Relaxed structures from a DFT study of Si substituting for Sc at the coincidence interface of Al3Sc(111) with Ta-terminated WC-type TaN(0001)

They can include metastable forms and reference structures, such as a clean host or a free molecule. Learned potentials proposed many of the starting structures, and made any amorphous part.

A slab (Al54N36Sc17SiTa48), relaxed in r2SCAN with the first 36 atoms held:
156
Lattice="8.6688 5.0049 0 -8.6688 5.0049 0 0 0 36.1" pbc="T T F"
N -0.005 0.007 13.74
N -4.333 2.506 13.737
N -1.443 2.498 13.74
N 1.446 2.506 13.737
N -5.771 5.012 13.74
N -2.895 5.012 13.74
N 0.008 5.012 13.74
N 2.885 5.012 13.74
N 5.788 5.012 13.74
N -4.333 7.503 13.74
N -1.443 7.511 13.737
N 1.446 7.503 13.74
Ta -1.443 0.837 15.244
Ta 1.446 0.835 15.197
Ta -5.78 3.341 15.197
Ta -2.886 3.341 15.197
Ta -0.001 3.341 15.197
Ta 2.894 3.341 15.197
Ta 5.779 3.341 15.197
Ta -4.333 5.842 15.244
Ta -1.443 5.84 15.197
Ta 1.447 5.842 15.244
Ta 4.336 5.84 15.197
Ta 0.004 8.346 15.197
Al -1.443 2.571 17.52
Al 4.336 2.571 17.52
Al -8.611 4.976 17.52
Al -5.834 4.976 17.52
Al -2.831 4.976 17.52
Al -0.055 4.976 17.52
Al 2.948 4.976 17.52
Al 5.724 4.976 17.52
Al 1.446 7.576 17.52
Sc -4.333 2.506 17.713
Sc 1.446 2.506 17.713
Sc -1.443 7.511 17.713
Ta -1.444 0.838 6.499
Ta 1.446 0.838 6.499
Ta -5.778 3.34 6.499
Ta -2.888 3.341 6.499
Ta 0.001 3.34 6.499
Ta 2.891 3.34 6.499
Ta 5.78 3.34 6.499
Ta -4.333 5.843 6.499
Ta -1.444 5.843 6.499
Ta 1.446 5.843 6.499
Ta 4.336 5.843 6.499
Ta 0.001 8.345 6.499
N 0.001 0.004 7.973
N -4.333 2.506 7.973
N -1.443 2.506 7.973
N 1.446 2.506 7.973
N 4.336 2.506 7.973
N -5.778 5.009 7.973
N -2.888 5.009 7.973
N 0.001 5.009 7.973
N 2.891 5.009 7.973
N 5.781 5.009 7.973
N -1.443 7.511 7.973
N 1.446 7.511 7.973
Ta -1.443 0.838 9.397
Ta 1.446 0.838 9.396
Ta -5.778 3.34 9.396
Ta -2.888 3.34 9.396
Ta 0.001 3.34 9.396
Ta 2.891 3.34 9.396
Ta 5.781 3.34 9.396
Ta -4.333 5.843 9.396
Ta -1.443 5.843 9.396
Ta 1.446 5.843 9.397
Ta 4.336 5.843 9.396
Ta 0.001 8.345 9.396
N 0 0.004 10.851
N -4.333 2.506 10.851
N -1.443 2.505 10.851
N 1.446 2.506 10.851
N 4.336 2.505 10.851
N -5.777 5.009 10.851
N -2.889 5.009 10.851
N 0.002 5.009 10.851
N 2.89 5.009 10.852
N 5.782 5.009 10.851
N -1.443 7.511 10.851
N 1.446 7.51 10.851
Ta -1.443 0.838 12.307
Ta 1.446 0.838 12.302
Ta -5.778 3.34 12.302
Ta -2.888 3.34 12.302
Ta 0.002 3.34 12.302
Ta 2.891 3.34 12.302
Ta 5.781 3.34 12.302
Ta -4.333 5.843 12.307
Ta -1.444 5.843 12.302
Ta 1.446 5.843 12.307
Ta 4.336 5.843 12.302
Ta 0.001 8.345 12.302
Sc -1.444 0.837 19.965
Al 2.909 3.349 20.005
Al 5.764 3.347 20.006
Al -5.794 3.351 20.006
Al -2.873 3.352 20.005
Al -0.017 3.35 19.998
Al -7.221 5.82 20.003
Sc -4.333 5.842 19.985
Al -1.446 5.821 20.003
Sc 1.446 5.842 19.964
Al 4.336 5.816 19.994
Al 0.02 8.357 19.997
Sc -1.44 4.172 22.346
Sc 4.334 4.181 22.347
Sc 1.438 9.178 22.347
Al -2.886 1.676 22.369
Al -0.002 1.668 22.37
Al 2.891 1.672 22.39
Al -4.336 4.178 22.387
Al 1.449 4.18 22.368
Al 7.219 4.18 22.37
Al -2.892 6.676 22.389
Al -0.001 6.673 22.368
Al 2.883 6.681 22.371
Al 0.01 0.019 24.736
Al -1.464 2.516 24.735
Sc 1.41 2.529 24.728
Al -0.017 5.021 24.734
Al 2.886 4.996 24.734
Al 5.779 4.997 24.735
Sc -1.416 7.532 24.729
Al 1.455 7.521 24.735
Sc 4.33 7.481 24.73
Al -5.737 5.04 24.811
Al -2.936 5.038 24.807
Al -4.337 7.459 24.812
Sc -1.449 0.849 27.074
Al 0.041 3.322 27.138
Al 2.898 3.284 27.123
Al -5.735 3.408 27.12
Al -2.946 3.412 27.122
Al -7.154 5.876 27.127
Al -1.53 5.871 27.125
Sc 1.435 5.853 27.071
Al 4.329 5.908 27.138
Al -2.909 8.292 27.121
Al -0.052 8.324 27.141
Si -4.355 5.922 27.465
Sc -1.413 4.168 29.435
Sc 4.328 4.23 29.43
Sc 1.402 9.173 29.435
Al -2.913 1.717 29.557
Al 0.028 1.688 29.571
Al 2.887 1.682 29.639
Al -4.34 4.211 29.617
Al 1.454 4.167 29.578
Al 7.206 4.163 29.571
Al -2.902 6.683 29.637
Al -0.039 6.688 29.567
Al 2.894 6.718 29.567
